Relaxed structures: Fm-3m PbS(100) on Pm-3m SrZrO3(100)

5 cells of PbS(100) on 5 of SrZrO3(100), with [03-1] along [012]; the film is strained by −1.5% and −1.5% in the plane and +0.7% along its normal. The learned potential PET-MAD placed the film on the substrate, for up to three pairs of terminations. DFT then relaxed up to 6 Å on each side of the interface, with the rest of the substrate held and the rest of the film rigid, and the same atoms of each slab alone.

The interface (75 O, 40 Pb, 40 S, 25 Sr and 25 Zr atoms), relaxed in r2SCAN+rVV10:
205
Lattice="4.1398 8.2797 0 -8.2797 4.1398 0 0 0 56" pbc="T T F"
Zr -2.072 2.065 6.967
O 0.002 2.064 6.981
O -6.204 4.136 6.98
O -2.064 4.136 6.98
Zr -6.212 6.205 6.967
O -4.138 6.204 6.981
Zr -2.072 6.205 6.967
O 0.002 6.204 6.981
Zr 2.068 6.205 6.967
O -6.204 8.276 6.98
O -2.064 8.276 6.98
O 2.075 8.276 6.98
O -4.138 10.344 6.981
Zr -2.072 10.345 6.967
O 0.002 10.344 6.981
Sr -4.148 4.134 8.801
Sr -0.008 4.134 8.801
Sr -4.148 8.274 8.801
Sr -0.008 8.274 8.801
Sr 4.132 8.274 8.801
O -2.065 2.068 8.921
O -6.205 6.208 8.921
O -2.065 6.208 8.921
O 2.075 6.208 8.921
O -2.065 10.348 8.921
O -4.136 2.07 11.007
Zr -2.069 2.069 11.012
O 0.004 2.07 11.007
O -6.196 4.139 11.009
O -2.056 4.139 11.009
Zr -6.209 6.209 11.012
O -4.136 6.21 11.007
Zr -2.069 6.209 11.012
O 0.004 6.21 11.007
Zr 2.071 6.209 11.012
O -6.196 8.279 11.009
O -2.056 8.279 11.009
O 2.084 8.279 11.009
O -4.136 10.35 11.007
Zr -2.069 10.349 11.012
Sr 0 0 13.058
O -2.07 2.07 13.058
Sr -4.14 4.14 13.058
Sr 0 4.14 13.058
O -6.21 6.21 13.058
O -2.07 6.21 13.058
O 2.07 6.21 13.058
Sr -4.14 8.28 13.058
Sr 0 8.28 13.058
O -2.07 10.35 13.058
O -4.14 2.07 15.128
Zr -2.07 2.07 15.128
O 0 2.07 15.128
O -6.21 4.14 15.128
O -2.07 4.14 15.128
O 2.07 4.14 15.128
Zr -6.21 6.21 15.128
O -4.14 6.21 15.128
Zr -2.07 6.21 15.128
O 0 6.21 15.128
Zr 2.07 6.21 15.128
O -2.07 8.28 15.128
O 2.07 8.28 15.128
O -4.14 10.35 15.128
Zr -2.07 10.35 15.128
Sr 0 0 17.198
O -2.07 2.07 17.198
Sr -4.14 4.14 17.198
Sr 0 4.14 17.198
O -6.21 6.21 17.198
O -2.07 6.21 17.198
O 2.07 6.21 17.198
Sr -4.14 8.28 17.198
Sr 0 8.28 17.198
O -2.07 10.35 17.198
O -4.14 2.07 19.268
Zr -2.07 2.07 19.268
O 0 2.07 19.268
O -6.21 4.14 19.268
O -2.07 4.14 19.268
O 2.07 4.14 19.268
Zr -6.21 6.21 19.268
O -4.14 6.21 19.268
Zr -2.07 6.21 19.268
O 0 6.21 19.268
Zr 2.07 6.21 19.268
O -2.07 8.28 19.268
O 2.07 8.28 19.268
O -4.14 10.35 19.268
Zr -2.07 10.35 19.268
Sr -8.262 4.152 21.177
O -1.773 6.142 21.219
Sr -4.282 4.105 21.266
Sr -0.093 4.109 21.272
Sr -0.008 8.148 21.265
Sr -4.207 8.381 21.277
O -2.213 10.593 21.344
O -1.852 1.94 21.386
O -6.41 6.044 21.365
O 2.208 6.372 21.386
O -4.139 5.953 22.964
O -2.353 8.31 22.953
O -4.123 2.203 23.187
O -1.836 4.165 23.211
Zr -2.114 6.255 23.233
O -6.106 8.294 23.191
O 0.013 6.487 23.254
Zr -2.082 2.107 23.459
Zr -6.159 6.241 23.47
Zr 2.049 6.202 23.509
Zr -2.062 10.329 23.471
O 0.055 2.107 23.803
O -6.262 4.13 23.767
O 2.104 8.339 23.82
O -4.169 10.45 23.789
Sr -4.094 4.263 25.145
Sr -0.01 0.104 25.233
Sr -0.289 4.248 25.242
O -2.142 6.358 25.212
Sr -3.925 8.3 25.246
Sr -0.021 8.04 25.305
O -5.491 6.35 25.434
O -1.816 9.704 25.36
O -2.247 2.613 25.521
O 1.566 5.903 25.518
Pb -2.257 2.849 27.93
Pb -4.983 6.287 27.908
S 0.581 2.507 27.979
Pb 1.249 5.602 27.971
S 1.57 8.339 28.04
S -5.134 3.465 28.07
S -1.673 5.846 28.129
Pb -1.497 8.841 28.228
S -4.223 9.183 28.165
Pb -3.83 12.037 28.511
Pb -1.786 5.83 30.897
S -4.73 6.297 31.046
S -1.386 8.803 31.028
Pb 0.67 2.649 31.061
S -2.214 2.957 31.122
Pb -5.015 3.442 31.098
S 1.122 5.475 31.108
Pb 1.465 8.37 31.108
Pb -4.322 9.102 31.15
S -3.863 12.093 31.143
S 0.689 2.568 34.083
Pb -2.209 2.982 34.083
S -5.107 3.396 34.083
Pb 1.103 5.466 34.083
S -1.795 5.879 34.083
Pb -4.693 6.293 34.083
S 1.517 8.363 34.083
Pb -1.381 8.777 34.083
S -4.279 9.191 34.083
Pb -3.865 12.089 34.083
Pb 0.689 2.568 37.074
S -2.209 2.982 37.074
Pb -5.107 3.396 37.074
S 1.103 5.466 37.074
Pb -1.795 5.879 37.074
S -4.693 6.293 37.074
Pb 1.517 8.363 37.074
S -1.381 8.777 37.074
Pb -4.279 9.191 37.074
S -3.865 12.089 37.074
S 0.689 2.568 40.066
Pb -2.209 2.982 40.066
S -5.107 3.396 40.066
Pb 1.103 5.466 40.066
S -1.795 5.879 40.066
Pb -4.693 6.293 40.066
S 1.517 8.363 40.066
Pb -1.381 8.777 40.066
S -4.279 9.191 40.066
Pb -3.865 12.089 40.066
Pb 0.689 2.568 43.057
S -2.209 2.982 43.057
Pb -5.107 3.396 43.057
S 1.103 5.466 43.057
Pb -1.795 5.879 43.057
S -4.693 6.293 43.057
Pb 1.517 8.363 43.057
S -1.381 8.777 43.057
Pb -4.279 9.191 43.057
S -3.865 12.089 43.057
S 0.696 2.564 46.221
Pb -2.204 2.979 46.165
S -5.1 3.392 46.221
Pb 1.108 5.463 46.165
S -1.788 5.876 46.221
Pb -4.688 6.291 46.165
S 1.524 8.36 46.221
Pb -1.376 8.775 46.165
S -4.272 9.188 46.221
Pb -3.86 12.087 46.165
Pb 0.688 2.558 49.02
S -2.206 2.978 48.952
Pb -5.108 3.386 49.02
S 1.106 5.462 48.952
Pb -1.796 5.87 49.02
S -4.69 6.29 48.952
Pb 1.516 8.354 49.02
S -1.378 8.774 48.952
Pb -4.28 9.182 49.02
S -3.862 12.086 48.952

The strained slab of Fm-3m PbS(100) alone (40 Pb and 40 S atoms), relaxed in r2SCAN+rVV10:
80
Lattice="4.1398 8.2797 0 -8.2797 4.1398 0 0 0 34.56" pbc="T T F"
Pb -2.209 2.971 6.829
Pb 1.103 5.455 6.829
Pb -4.693 6.283 6.829
Pb -1.381 8.767 6.829
Pb -3.865 12.079 6.829
S 0.693 2.564 6.898
S -5.102 3.392 6.898
S -1.79 5.876 6.898
S 1.521 8.36 6.898
S -4.274 9.188 6.898
S -2.203 2.978 9.627
S 1.109 5.462 9.627
S -4.687 6.29 9.627
S -1.375 8.774 9.627
S -3.859 12.086 9.627
Pb 0.693 2.565 9.683
Pb -5.103 3.393 9.683
Pb -1.791 5.877 9.683
Pb 1.521 8.361 9.683
Pb -4.275 9.189 9.683
S 0.689 2.567 12.793
Pb -2.209 2.981 12.793
S -5.107 3.395 12.793
Pb 1.103 5.465 12.793
S -1.795 5.879 12.793
Pb -4.693 6.293 12.793
S 1.517 8.363 12.793
Pb -1.381 8.777 12.793
S -4.279 9.191 12.793
Pb -3.865 12.089 12.793
Pb 0.689 2.567 15.785
S -2.209 2.981 15.785
Pb -5.107 3.395 15.785
S 1.103 5.465 15.785
Pb -1.795 5.879 15.785
S -4.693 6.293 15.785
Pb 1.517 8.363 15.785
S -1.381 8.777 15.785
Pb -4.279 9.191 15.785
S -3.865 12.089 15.785
S 0.689 2.567 18.776
Pb -2.209 2.981 18.776
S -5.107 3.395 18.776
Pb 1.103 5.465 18.776
S -1.795 5.879 18.776
Pb -4.693 6.293 18.776
S 1.517 8.363 18.776
Pb -1.381 8.777 18.776
S -4.279 9.191 18.776
Pb -3.865 12.089 18.776
Pb 0.689 2.567 21.768
S -2.209 2.981 21.768
Pb -5.107 3.395 21.768
S 1.103 5.465 21.768
Pb -1.795 5.879 21.768
S -4.693 6.293 21.768
Pb 1.517 8.363 21.768
S -1.381 8.777 21.768
Pb -4.279 9.191 21.768
S -3.865 12.089 21.768
S 0.696 2.564 24.932
Pb -2.204 2.979 24.876
S -5.1 3.392 24.932
Pb 1.108 5.463 24.876
S -1.788 5.876 24.932
Pb -4.688 6.291 24.876
S 1.524 8.36 24.932
Pb -1.376 8.775 24.876
S -4.272 9.188 24.932
Pb -3.86 12.087 24.876
Pb 0.687 2.558 27.731
S -2.206 2.978 27.663
Pb -5.108 3.386 27.731
S 1.105 5.462 27.663
Pb -1.796 5.87 27.731
S -4.69 6.29 27.663
Pb 1.515 8.354 27.731
S -1.378 8.774 27.663
Pb -4.28 9.182 27.731
S -3.862 12.086 27.663

The interface (75 O, 40 Pb, 40 S, 25 Sr and 25 Zr atoms), relaxed in r2SCAN+rVV10:
205
Lattice="4.1398 8.2797 0 -8.2797 4.1398 0 0 0 56" pbc="T T F"
O -2.088 2.053 6.884
O -6.228 6.193 6.884
O -2.088 6.193 6.884
O 2.052 6.193 6.884
O -2.088 10.333 6.884
Sr -8.268 4.151 7.195
Sr -4.128 4.151 7.195
Sr 0.012 4.151 7.195
Sr -4.128 8.29 7.195
Sr 0.012 8.29 7.195
Zr -2.071 2.069 8.909
Zr -6.21 6.209 8.909
Zr -2.071 6.209 8.909
Zr 2.069 6.209 8.909
Zr -2.071 10.349 8.909
O -0.002 2.063 8.966
O -6.213 4.137 8.966
O -2.073 4.137 8.966
O 2.067 4.137 8.966
O -4.142 6.203 8.966
O -0.003 6.203 8.966
O -2.073 8.277 8.966
O 2.067 8.277 8.966
O -4.142 10.342 8.966
O -0.002 10.342 8.966
O -2.07 2.069 11.041
O -6.21 6.209 11.041
O -2.07 6.209 11.041
O 2.069 6.209 11.041
O -2.07 10.348 11.041
Sr -4.14 4.137 11.102
Sr 0 4.137 11.102
Sr -4.14 8.277 11.102
Sr 0 8.277 11.102
Sr -4.14 12.417 11.102
O -4.14 2.07 13.097
Zr -2.07 2.07 13.097
O 0 2.07 13.097
O -6.21 4.14 13.097
O -2.07 4.14 13.097
O 2.07 4.14 13.097
Zr -6.21 6.21 13.097
O -4.14 6.21 13.097
Zr -2.07 6.21 13.097
O 0 6.21 13.097
Zr 2.07 6.21 13.097
O -2.07 8.28 13.097
O 2.07 8.28 13.097
O -4.14 10.35 13.097
Zr -2.07 10.35 13.097
Sr 0 0 15.167
O -2.07 2.07 15.167
Sr -4.14 4.14 15.167
Sr 0 4.14 15.167
O -6.21 6.21 15.167
O -2.07 6.21 15.167
O 2.07 6.21 15.167
Sr -4.14 8.28 15.167
Sr 0 8.28 15.167
O -2.07 10.35 15.167
O -4.14 2.07 17.237
Zr -2.07 2.07 17.237
O 0 2.07 17.237
O -6.21 4.14 17.237
O -2.07 4.14 17.237
O 2.07 4.14 17.237
Zr -6.21 6.21 17.237
O -4.14 6.21 17.237
Zr -2.07 6.21 17.237
O 0 6.21 17.237
Zr 2.07 6.21 17.237
O -2.07 8.28 17.237
O 2.07 8.28 17.237
O -4.14 10.35 17.237
Zr -2.07 10.35 17.237
Sr 0 0 19.307
O -2.07 2.07 19.307
Sr -4.14 4.14 19.307
Sr 0 4.14 19.307
O -6.21 6.21 19.307
O -2.07 6.21 19.307
O 2.07 6.21 19.307
Sr -4.14 8.28 19.307
Sr 0 8.28 19.307
O -2.07 10.35 19.307
O 0.014 10.204 21.096
O -2.158 4.141 21.213
O -0.012 6.401 21.182
O -6.034 8.29 21.17
O -0.017 1.984 21.256
Zr -2.077 10.348 21.332
Zr -2.101 2.086 21.353
O -6.139 4.157 21.417
Zr -6.233 6.233 21.365
Zr -2.061 6.193 21.373
Zr 2.046 6.204 21.375
O -2.317 8.267 21.423
O -4.151 10.525 21.477
O -4.152 6.139 21.637
O 2.065 8.288 21.665
O -1.472 10.316 23.278
Sr -0.059 0.162 23.366
Sr -4.083 4.153 23.406
O 1.721 5.849 23.437
Sr -4.274 8.195 23.365
Sr 0.006 8.178 23.412
O -2.071 2.38 23.508
O -1.73 5.967 23.468
O -6.502 6.526 23.465
Sr -0.061 4.108 23.94
O -4.127 10.396 24.684
O -6.25 4.143 24.904
O -2.174 8.295 24.959
O -4.127 6.163 25.063
O 2.067 8.283 25.062
Zr -2.094 10.356 25.099
Zr 2.207 6.225 25.341
Zr -6.17 6.103 25.4
Zr -2.082 6.324 25.42
Zr -2.214 2.033 25.496
O -0.075 10.351 25.534
O -0.015 1.992 25.709
O 0.056 6.311 25.693
O -6.032 8.266 25.707
O -2.093 4.175 25.761
S -4.779 10.736 27.921
S -5.58 4.991 28.054
Pb 0.46 6.93 28.125
S -2.283 7.347 28.089
Pb -5.205 8.018 28.09
Pb -0.069 1.227 28.16
Pb -2.614 4.412 28.205
S -2.964 1.602 28.268
Pb -1.619 10.338 28.301
S 0.224 4.11 28.434
S -1.792 10.341 30.974
Pb -5.525 5.022 31.139
Pb -4.767 10.757 31.105
S -0.138 1.196 31.215
Pb -2.982 1.614 31.211
Pb 0.261 4.121 31.199
S -2.652 4.541 31.245
S 0.674 7.027 31.195
Pb -2.246 7.377 31.162
S -5.102 7.865 31.185
Pb -0.151 1.224 34.17
S -3.049 1.637 34.17
S 0.263 4.121 34.17
Pb -2.635 4.535 34.17
S -5.533 4.949 34.17
Pb 0.677 7.019 34.17
S -2.221 7.433 34.17
Pb -5.119 7.847 34.17
Pb -1.807 10.331 34.17
S -4.705 10.745 34.17
S -0.151 1.224 37.162
Pb -3.049 1.637 37.162
Pb 0.263 4.121 37.162
S -2.635 4.535 37.162
Pb -5.533 4.949 37.162
S 0.677 7.019 37.162
Pb -2.221 7.433 37.162
S -5.119 7.847 37.162
S -1.807 10.331 37.162
Pb -4.705 10.745 37.162
Pb -0.151 1.224 40.153
S -3.049 1.637 40.153
S 0.263 4.121 40.153
Pb -2.635 4.535 40.153
S -5.533 4.949 40.153
Pb 0.677 7.019 40.153
S -2.221 7.433 40.153
Pb -5.119 7.847 40.153
Pb -1.807 10.331 40.153
S -4.705 10.745 40.153
S -0.151 1.224 43.145
Pb -3.049 1.637 43.145
Pb 0.263 4.121 43.145
S -2.635 4.535 43.145
Pb -5.533 4.949 43.145
S 0.677 7.019 43.145
Pb -2.221 7.433 43.145
S -5.119 7.847 43.145
S -1.807 10.331 43.145
Pb -4.705 10.745 43.145
Pb -0.146 1.221 46.253
S -3.042 1.634 46.309
S 0.27 4.118 46.309
Pb -2.63 4.533 46.253
S -5.526 4.946 46.309
Pb 0.682 7.017 46.253
S -2.214 7.43 46.309
Pb -5.114 7.845 46.253
Pb -1.802 10.329 46.253
S -4.698 10.742 46.309
S -0.148 1.22 49.04
S -2.632 4.532 49.04
S 0.68 7.016 49.04
S -5.116 7.844 49.04
S -1.804 10.328 49.04
Pb -3.05 1.628 49.108
Pb 0.262 4.112 49.108
Pb -5.534 4.94 49.108
Pb -2.222 7.424 49.108
Pb -4.706 10.736 49.108
